Relaxed point defects in MgSiSr4Te2Se (P4/nmm)

Each is one defect in a periodic cell, named by the atoms that it adds and removes. Nearby atoms may have rearranged, and its site needn't be the most stable one. Unless it was free, the lattice is the bulk crystal's, which may come from another functional.

One Se vacancy (Mg10Se9Si10Sr40Te20), relaxed in r2SCAN+rVV10:
89
Lattice="9.2038 -4.6019 0 4.6019 9.2038 0 0 0 27.1434" pbc="T T T"
Mg 8.05 1.148 -0.002
Mg 10.357 3.448 -0.002
Mg 5.75 3.454 -0.002
Mg 8.056 5.755 -0.002
Si 10.354 1.143 1.624
Si 1.15 1.15 1.634
Si 5.745 1.151 1.624
Si 5.753 5.759 1.624
Si 10.361 5.752 1.624
Sr 8.055 -1.155 2.438
Sr 3.45 -1.146 2.438
Sr 3.447 3.45 2.438
Sr 8.053 3.451 2.439
Sr 12.659 3.453 2.438
Sr 10.355 1.15 5.225
Sr 1.15 1.15 5.235
Sr 5.752 1.15 5.225
Sr 5.752 5.753 5.225
Sr 10.355 5.753 5.225
Se 3.451 -1.15 5.423
Se 8.053 -1.151 5.423
Se 3.451 3.451 5.423
Se 8.053 3.451 5.421
Se 12.655 3.451 5.423
Sr 3.451 -1.15 8.533
Sr 8.054 -1.151 8.533
Sr 3.451 3.451 8.533
Sr 8.053 3.451 8.529
Sr 12.655 3.452 8.533
Te 5.753 1.15 8.55
Te 1.15 1.15 8.562
Te 10.355 1.151 8.55
Te 5.752 5.752 8.55
Te 10.354 5.753 8.55
Te 8.055 -1.151 11.903
Te 3.45 -1.15 11.903
Sr 5.753 1.15 11.905
Sr 1.15 1.15 11.927
Sr 10.355 1.151 11.905
Te 3.451 3.45 11.903
Te 8.053 3.451 11.896
Te 12.656 3.453 11.903
Sr 5.752 5.752 11.905
Sr 10.354 5.753 11.905
Sr 8.053 3.451 15.246
Sr 8.056 -1.152 15.256
Sr 3.449 -1.149 15.256
Te 5.753 1.149 15.259
Te 1.15 1.15 15.309
Te 10.356 1.151 15.259
Sr 3.45 3.449 15.256
Sr 12.657 3.454 15.256
Te 5.751 5.751 15.259
Te 10.353 5.754 15.259
Te 8.055 -1.154 18.617
Te 3.449 -1.147 18.617
Sr 5.753 1.152 18.617
Sr 10.353 1.151 18.617
Te 3.448 3.449 18.617
Te 8.053 3.451 18.598
Te 12.659 3.454 18.617
Sr 5.754 5.752 18.617
Sr 10.354 5.751 18.617
Sr 1.15 1.15 18.711
Se 5.759 1.157 21.722
Se 10.348 1.157 21.722
Se 5.759 5.745 21.722
Se 10.347 5.746 21.722
Sr 3.497 -1.2 21.935
Sr 8.008 -1.101 21.935
Sr 12.605 3.406 21.935
Sr 3.501 3.497 21.935
Sr 8.053 3.451 21.923
Sr 1.15 1.15 24.555
Sr 10.347 1.142 24.703
Sr 5.744 1.158 24.703
Sr 10.363 5.745 24.703
Sr 5.76 5.761 24.703
Si 3.454 -1.151 25.496
Si 8.051 -1.15 25.496
Si 12.655 3.449 25.496
Si 3.452 3.454 25.496
Si 8.053 3.451 25.508
Mg 8.075 -3.452 27.12
Mg 5.752 -1.15 27.138
Mg 10.354 -1.172 27.12
Mg 3.43 1.151 27.12
Mg 3.451 5.752 27.138
Mg 5.753 8.075 27.12
